Relaxed surfaces of BaTi4O9 (Pmmn)

Miller indices refer to the conventional cell with roughly a = 3.8 Å, b = 14.6 Å, c = 6.3 Å. A slab's termination, or an adsorbate's site, needn't be the most stable one. Unless it was free, the lattice is the bulk crystal's, which may come from another functional.

A (001) slab with H2O added as an adsorbate (Ba8H2O73Ti32), relaxed in r2SCAN with the first 80 atoms held:
115
Lattice="7.5714 0 0 0 14.5711 0 0 0 27.6619" pbc="T T F"
O 2.839 8.95 6.692
O 6.625 8.95 6.692
O 2.839 12.907 6.692
O 6.625 12.907 6.692
O 0.946 3.643 7.277
O 4.732 3.643 7.277
O 2.839 1.411 7.534
O 6.625 1.411 7.534
O 2.839 5.874 7.534
O 6.625 5.874 7.534
Ba 0.946 10.928 7.548
Ba 4.732 10.928 7.548
Ti 0.946 1.915 7.89
Ti 4.732 1.915 7.89
Ti 0.946 5.37 7.89
Ti 4.732 5.37 7.89
Ti 2.839 7.901 8.026
Ti 6.625 7.901 8.026
Ti 2.839 13.955 8.026
Ti 6.625 13.955 8.026
O 0.946 7.427 8.364
O 4.732 7.427 8.364
O 0.946 14.43 8.364
O 4.732 14.43 8.364
O 2.839 9.49 9.187
O 6.625 9.49 9.187
O 2.839 12.367 9.187
O 6.625 12.367 9.187
O 0.946 2.227 9.647
O 4.732 2.227 9.647
O 0.946 5.058 9.647
O 4.732 5.058 9.647
O 2.839 0.175 10.383
O 6.625 0.175 10.383
O 2.839 7.111 10.383
O 6.625 7.111 10.383
Ti 0.946 0.521 10.653
Ti 4.732 0.521 10.653
Ti 0.946 6.764 10.653
Ti 4.732 6.764 10.653
Ti 2.839 9.152 10.972
Ti 6.625 9.152 10.972
Ti 2.839 12.704 10.972
Ti 6.625 12.704 10.972
O 0.946 8.708 11.095
O 4.732 8.708 11.095
O 0.946 13.149 11.095
O 4.732 13.149 11.095
Ba 2.839 3.643 11.395
Ba 6.625 3.643 11.395
O 2.839 10.928 11.572
O 6.625 10.928 11.572
O 0.946 1.433 12.135
O 4.732 1.433 12.135
O 0.946 5.852 12.135
O 4.732 5.852 12.135
O 2.839 8.719 13.027
O 6.625 8.719 13.027
O 2.839 13.138 13.027
O 6.625 13.138 13.027
O 0.946 3.643 13.59
O 4.732 3.643 13.59
Ba 0.946 10.928 13.767
Ba 4.732 10.928 13.767
O 2.839 1.423 14.067
O 6.625 1.423 14.067
O 2.839 5.863 14.067
O 6.625 5.863 14.067
Ti 0.946 1.867 14.19
Ti 4.732 1.867 14.19
Ti 0.946 5.419 14.19
Ti 4.732 5.419 14.19
Ti 2.839 7.807 14.508
Ti 6.625 7.807 14.508
Ti 2.839 14.05 14.508
Ti 6.625 14.05 14.508
O 0.946 7.461 14.779
O 4.732 7.461 14.779
O 0.946 14.396 14.779
O 4.732 14.396 14.779
O 2.839 9.498 15.523
O 6.625 9.506 15.522
O 2.839 12.318 15.481
O 6.624 12.386 15.564
O 0.962 2.217 15.98
O 4.716 2.217 15.979
O 0.948 5.074 15.974
O 4.73 5.074 15.974
O 2.839 0.135 16.737
O 6.625 0.163 16.73
O 2.839 7.125 16.809
O 6.625 7.129 16.805
Ti 0.943 0.584 17.075
Ti 4.735 0.584 17.076
Ti 0.946 6.656 17.144
Ti 4.733 6.656 17.144
Ti 2.839 12.633 17.235
Ti 2.839 9.187 17.278
Ti 6.625 9.189 17.276
Ti 6.625 12.663 17.367
Ba 2.84 3.636 17.583
Ba 6.625 3.612 17.574
O 0.945 8.679 17.637
O 4.733 8.679 17.637
O 0.985 13.156 17.585
O 4.693 13.156 17.586
O 2.839 10.912 17.88
O 6.625 10.914 17.893
O 0.896 1.547 18.484
O 4.778 1.549 18.484
O 0.949 5.592 18.469
O 4.73 5.592 18.469
O 6.625 13.681 19.409
H 5.853 14.258 19.511
H 7.386 14.273 19.504

A (001) slab with H2O added as an adsorbate (Ba8H2O73Ti32), relaxed in r2SCAN with the first 80 atoms held:
115
Lattice="7.5714 0 0 0 14.5711 0 0 0 27.6619" pbc="T T F"
O 2.839 8.95 6.692
O 6.625 8.95 6.692
O 2.839 12.907 6.692
O 6.625 12.907 6.692
O 0.946 3.643 7.277
O 4.732 3.643 7.277
O 2.839 1.411 7.534
O 6.625 1.411 7.534
O 2.839 5.874 7.534
O 6.625 5.874 7.534
Ba 0.946 10.928 7.548
Ba 4.732 10.928 7.548
Ti 0.946 1.915 7.89
Ti 4.732 1.915 7.89
Ti 0.946 5.37 7.89
Ti 4.732 5.37 7.89
Ti 2.839 7.901 8.026
Ti 6.625 7.901 8.026
Ti 2.839 13.955 8.026
Ti 6.625 13.955 8.026
O 0.946 7.427 8.364
O 4.732 7.427 8.364
O 0.946 14.43 8.364
O 4.732 14.43 8.364
O 2.839 9.49 9.187
O 6.625 9.49 9.187
O 2.839 12.367 9.187
O 6.625 12.367 9.187
O 0.946 2.227 9.647
O 4.732 2.227 9.647
O 0.946 5.058 9.647
O 4.732 5.058 9.647
O 2.839 0.175 10.383
O 6.625 0.175 10.383
O 2.839 7.111 10.383
O 6.625 7.111 10.383
Ti 0.946 0.521 10.653
Ti 4.732 0.521 10.653
Ti 0.946 6.764 10.653
Ti 4.732 6.764 10.653
Ti 2.839 9.152 10.972
Ti 6.625 9.152 10.972
Ti 2.839 12.704 10.972
Ti 6.625 12.704 10.972
O 0.946 8.708 11.095
O 4.732 8.708 11.095
O 0.946 13.149 11.095
O 4.732 13.149 11.095
Ba 2.839 3.643 11.395
Ba 6.625 3.643 11.395
O 2.839 10.928 11.572
O 6.625 10.928 11.572
O 0.946 1.433 12.135
O 4.732 1.433 12.135
O 0.946 5.852 12.135
O 4.732 5.852 12.135
O 2.839 8.719 13.027
O 6.625 8.719 13.027
O 2.839 13.138 13.027
O 6.625 13.138 13.027
O 0.946 3.643 13.59
O 4.732 3.643 13.59
Ba 0.946 10.928 13.767
Ba 4.732 10.928 13.767
O 2.839 1.423 14.067
O 6.625 1.423 14.067
O 2.839 5.863 14.067
O 6.625 5.863 14.067
Ti 0.946 1.867 14.19
Ti 4.732 1.867 14.19
Ti 0.946 5.419 14.19
Ti 4.732 5.419 14.19
Ti 2.839 7.807 14.508
Ti 6.625 7.807 14.508
Ti 2.839 14.05 14.508
Ti 6.625 14.05 14.508
O 0.946 7.461 14.779
O 4.732 7.461 14.779
O 0.946 14.396 14.779
O 4.732 14.396 14.779
O 2.839 9.514 15.514
O 6.625 9.519 15.509
O 2.84 12.343 15.511
O 6.625 12.326 15.499
O 0.941 2.196 15.983
O 4.737 2.195 15.984
O 0.935 5.085 15.973
O 4.743 5.085 15.973
O 2.84 0.139 16.818
O 6.626 0.115 16.75
O 2.839 7.145 16.795
O 6.625 7.161 16.778
Ti 0.936 0.6 17.119
Ti 4.744 0.598 17.119
Ti 0.94 6.684 17.125
Ti 4.739 6.685 17.124
Ti 2.839 9.203 17.269
Ti 6.625 9.205 17.264
Ti 6.625 12.643 17.253
Ti 2.839 12.652 17.266
Ba 6.624 3.649 17.622
Ba 2.837 3.72 17.639
O 0.946 8.704 17.62
O 4.732 8.705 17.62
O 0.943 13.15 17.609
O 4.736 13.149 17.608
O 2.839 10.929 17.886
O 6.625 10.927 17.886
O 0.866 1.593 18.496
O 4.824 1.588 18.5
O 0.92 5.644 18.462
O 4.756 5.646 18.462
H 3.623 2.037 19.936
H 2.087 2.037 19.966
O 2.858 2.6 20.144
